Relaxed structures: I4/mmm Mn2Au(001) on P42/mnm Bi2MgO6(100)

4 cells of Mn2Au(001) on 1 of Bi2MgO6(100), with [1-10] along [010]; the film is strained by +4.4% and +3.2% in the plane and −4.2% along its normal. The learned potential PET-MAD placed the film on the substrate, for up to three pairs of terminations. DFT then relaxed up to 6 Å on each side of the interface, with the rest of the substrate held and the rest of the film rigid, and the same atoms of each slab alone.

The strained slab of I4/mmm Mn2Au(001) alone (12 Au and 24 Mn atoms), relaxed in r2SCAN+rVV10:
36
Lattice="4.826 0 0 0 9.7636 0 0 0 24" pbc="T T F"
Mn 1.958 1.731 6.542
Mn 4.371 4.172 6.542
Mn 1.958 6.613 6.542
Mn 4.371 9.054 6.542
Mn 4.371 1.732 7.836
Mn 1.958 4.173 7.836
Mn 4.371 6.613 7.836
Mn 1.958 9.054 7.836
Au 1.958 1.732 9.258
Au 4.371 4.173 9.258
Au 1.958 6.613 9.258
Au 4.371 9.054 9.258
Mn 4.371 1.732 10.601
Mn 1.958 4.173 10.601
Mn 4.371 6.613 10.601
Mn 1.958 9.054 10.601
Mn 1.958 1.732 11.975
Mn 4.371 4.173 11.975
Mn 1.958 6.613 11.975
Mn 4.371 9.054 11.975
Au 4.371 1.732 13.342
Au 1.958 4.173 13.342
Au 4.371 6.613 13.342
Au 1.958 9.054 13.342
Mn 1.958 1.732 14.708
Mn 4.371 4.173 14.708
Mn 1.958 6.613 14.708
Mn 4.371 9.054 14.708
Mn 4.371 1.732 16.025
Mn 1.958 4.173 16.025
Mn 4.371 6.613 16.025
Mn 1.958 9.054 16.025
Au 1.958 1.732 17.391
Au 4.371 4.173 17.391
Au 1.958 6.613 17.391
Au 4.371 9.054 17.391
